Relaxed structures: Fm-3m Co2MnGe(100) on Fm-3m Cu(100)

2 cells of Co2MnGe(100) on 5 of Cu(100), with [010] along [01-3]; the film is strained by −0.4% and −0.4% in the plane and +0.5% along its normal. The learned potential PET-MAD placed the film on the substrate, for up to three pairs of terminations. DFT then relaxed up to 6 Å on each side of the interface, with the rest of the substrate held and the rest of the film rigid, and the same atoms of each slab alone.

The interface (20 Co, 35 Cu, 10 Ge and 10 Mn atoms), relaxed in r2SCAN+rVV10:
75
Lattice="2.5239 5.0479 0 -5.0479 2.5239 0 0 0 38.4" pbc="T T F"
Cu -2.524 2.523 6.534
Cu 0 2.523 6.534
Cu -2.524 5.047 6.534
Cu 0 5.047 6.534
Cu -2.524 7.57 6.534
Cu -1.263 1.261 8.252
Cu -3.787 3.784 8.252
Cu -1.263 3.784 8.252
Cu 1.261 3.784 8.252
Cu -1.263 6.308 8.252
Cu 0.001 0.001 10.03
Cu -2.523 2.525 10.03
Cu 0.001 2.525 10.03
Cu -2.523 5.049 10.03
Cu 0.001 5.049 10.03
Cu -1.262 1.262 11.784
Cu -3.786 3.786 11.784
Cu -1.262 3.786 11.784
Cu 1.262 3.786 11.784
Cu -1.262 6.31 11.784
Cu 0 0.002 13.566
Cu -2.522 2.525 13.566
Cu 0.001 2.525 13.566
Cu -2.524 5.048 13.566
Cu 0.002 5.047 13.566
Cu -1.263 1.268 15.346
Cu -3.785 3.786 15.344
Cu -1.258 3.79 15.348
Cu 1.265 3.785 15.347
Cu -1.261 6.309 15.338
Cu -2.55 2.525 17.127
Cu 0.006 2.528 17.112
Cu -2.493 5.045 17.131
Cu 0.003 5.083 17.13
Cu -2.52 7.548 17.121
Co -1.335 1.333 18.873
Co -3.846 3.701 18.877
Co 1.355 3.725 18.87
Co -1.187 3.863 18.869
Mn -1.241 6.312 20.149
Mn 0.02 2.527 20.637
Ge -2.502 3.784 20.795
Ge 1.293 5.052 20.795
Co -1.898 1.866 22.061
Co -4.364 3.129 22.061
Co -0.634 4.446 22.058
Co -3.103 5.706 22.058
Ge 0.025 2.526 23.482
Mn -2.498 3.788 23.509
Mn 1.288 5.049 23.508
Ge -1.237 6.31 23.511
Co -1.867 1.894 24.921
Co -4.391 3.156 24.921
Co -0.605 4.418 24.921
Co -3.129 5.68 24.921
Mn 0.026 2.525 26.345
Ge -2.498 3.787 26.345
Ge 1.288 5.049 26.345
Mn -1.236 6.311 26.345
Co -1.867 1.894 27.769
Co -4.391 3.156 27.769
Co -0.605 4.418 27.769
Co -3.129 5.68 27.769
Ge 0.026 2.525 29.194
Mn -2.498 3.787 29.194
Mn 1.288 5.049 29.194
Ge -1.236 6.311 29.194
Co -1.867 1.894 30.618
Co -4.391 3.156 30.618
Co -0.605 4.418 30.618
Co -3.129 5.68 30.618
Mn 0.026 2.525 32.042
Ge -2.498 3.787 32.042
Ge 1.288 5.049 32.042
Mn -1.236 6.311 32.042

The strained slab of Fm-3m Co2MnGe(100) alone (20 Co, 10 Ge and 10 Mn atoms), relaxed in r2SCAN+rVV10:
40
Lattice="2.5239 5.0479 0 -5.0479 2.5239 0 0 0 25.92" pbc="T T F"
Co -1.984 1.776 6.415
Co -4.509 3.037 6.415
Co -0.723 4.299 6.415
Co -3.246 5.561 6.415
Mn -0.092 2.406 7.979
Ge -2.616 3.668 7.968
Ge 1.17 4.93 7.968
Mn -1.354 6.192 7.979
Co -1.985 1.775 9.391
Co -4.509 3.037 9.391
Co -0.723 4.299 9.391
Co -3.247 5.561 9.391
Ge -0.092 2.406 10.829
Mn -2.616 3.668 10.82
Mn 1.17 4.93 10.82
Ge -1.354 6.192 10.829
Co -1.985 1.775 12.248
Co -4.509 3.037 12.248
Co -0.723 4.299 12.248
Co -3.247 5.561 12.248
Mn -0.092 2.406 13.672
Ge -2.616 3.668 13.672
Ge 1.17 4.93 13.672
Mn -1.354 6.192 13.672
Co -1.985 1.775 15.097
Co -4.509 3.037 15.097
Co -0.723 4.299 15.097
Co -3.247 5.561 15.097
Ge -0.092 2.406 16.521
Mn -2.616 3.668 16.521
Mn 1.17 4.93 16.521
Ge -1.354 6.192 16.521
Co -1.985 1.775 17.945
Co -4.509 3.037 17.945
Co -0.723 4.299 17.945
Co -3.247 5.561 17.945
Mn -0.092 2.406 19.369
Ge -2.616 3.668 19.369
Ge 1.17 4.93 19.369
Mn -1.354 6.192 19.369

The interface (20 Co, 35 Cu, 10 Ge and 10 Mn atoms), relaxed in r2SCAN+rVV10:
75
Lattice="2.5239 5.0479 0 -5.0479 2.5239 0 0 0 40.32" pbc="T T F"
Cu -2.524 2.523 7.447
Cu 0 2.523 7.447
Cu -2.524 5.047 7.447
Cu 0 5.047 7.447
Cu -2.524 7.57 7.447
Cu -1.263 1.261 9.165
Cu -3.787 3.784 9.165
Cu -1.263 3.784 9.165
Cu 1.261 3.784 9.165
Cu -1.263 6.308 9.165
Cu 0.001 0.001 10.943
Cu -2.523 2.525 10.943
Cu 0.001 2.525 10.943
Cu -2.523 5.049 10.943
Cu 0.001 5.049 10.943
Cu -1.262 1.262 12.697
Cu -3.786 3.786 12.697
Cu -1.262 3.786 12.697
Cu 1.262 3.786 12.697
Cu -1.262 6.31 12.697
Cu 0 0 14.496
Cu -2.526 2.539 14.463
Cu -0.015 2.522 14.464
Cu -2.508 5.049 14.464
Cu 0.002 5.032 14.464
Cu -1.302 1.314 16.218
Cu 1.211 3.745 16.218
Cu -3.732 3.825 16.218
Cu -1.222 6.257 16.219
Cu -1.262 3.785 16.347
Cu 0 0 17.691
Cu -0.014 2.441 18.094
Cu -2.607 2.537 18.099
Cu 0.083 5.029 18.095
Cu -2.505 5.13 18.1
Mn -1.258 3.775 20.025
Mn -2.523 7.556 20.072
Ge -3.785 5.032 20.223
Ge 0.002 6.297 20.222
Co -0.623 1.88 21.577
Co -3.152 3.134 21.577
Co 0.633 4.409 21.577
Co -1.898 5.665 21.577
Ge -1.26 3.772 23.012
Mn -3.784 5.034 23.019
Mn 0.002 6.295 23.019
Ge -2.522 7.558 23.026
Co -0.63 1.883 24.439
Co -3.15 3.142 24.438
Co 0.629 4.402 24.439
Co -1.89 5.661 24.438
Mn -1.26 3.772 25.865
Ge -3.784 5.034 25.865
Ge 0.002 6.296 25.865
Mn -2.522 7.558 25.865
Co -0.629 1.879 27.289
Co -3.153 3.141 27.289
Co 0.633 4.403 27.289
Co -1.891 5.665 27.289
Ge -1.26 3.772 28.713
Mn -3.784 5.034 28.713
Mn 0.002 6.296 28.713
Ge -2.522 7.558 28.713
Co -0.629 1.879 30.138
Co -3.153 3.141 30.138
Co 0.633 4.403 30.138
Co -1.891 5.665 30.138
Mn -1.26 3.772 31.562
Ge -3.784 5.034 31.562
Ge 0.002 6.296 31.562
Mn -2.522 7.558 31.562
Co -0.629 1.879 32.986
Co -3.153 3.141 32.986
Co 0.633 4.403 32.986
Co -1.891 5.665 32.986

The strained slab of Fm-3m Co2MnGe(100) alone (20 Co, 10 Ge and 10 Mn atoms), relaxed in r2SCAN+rVV10:
40
Lattice="2.5239 5.0479 0 -5.0479 2.5239 0 0 0 25.92" pbc="T T F"
Mn -1.259 3.768 6.465
Mn -2.521 7.554 6.465
Ge -3.784 5.03 6.602
Ge 0.002 6.292 6.602
Co -0.629 1.875 7.946
Co -3.152 3.138 7.946
Co 0.634 4.4 7.946
Co -1.891 5.661 7.946
Ge -1.259 3.768 9.407
Mn -3.784 5.03 9.392
Mn 0.002 6.292 9.392
Ge -2.521 7.554 9.407
Co -0.629 1.875 10.82
Co -3.153 3.137 10.819
Co 0.633 4.399 10.819
Co -1.891 5.661 10.82
Mn -1.26 3.768 12.248
Ge -3.783 5.03 12.248
Ge 0.002 6.292 12.248
Mn -2.522 7.554 12.248
Co -0.629 1.875 13.672
Co -3.153 3.137 13.672
Co 0.633 4.399 13.672
Co -1.891 5.661 13.672
Ge -1.26 3.768 15.097
Mn -3.783 5.03 15.097
Mn 0.002 6.292 15.097
Ge -2.522 7.554 15.097
Co -0.629 1.875 16.521
Co -3.153 3.137 16.521
Co 0.633 4.399 16.521
Co -1.891 5.661 16.521
Mn -1.26 3.768 17.945
Ge -3.783 5.03 17.945
Ge 0.002 6.292 17.945
Mn -2.522 7.554 17.945
Co -0.629 1.875 19.369
Co -3.153 3.137 19.369
Co 0.633 4.399 19.369
Co -1.891 5.661 19.369
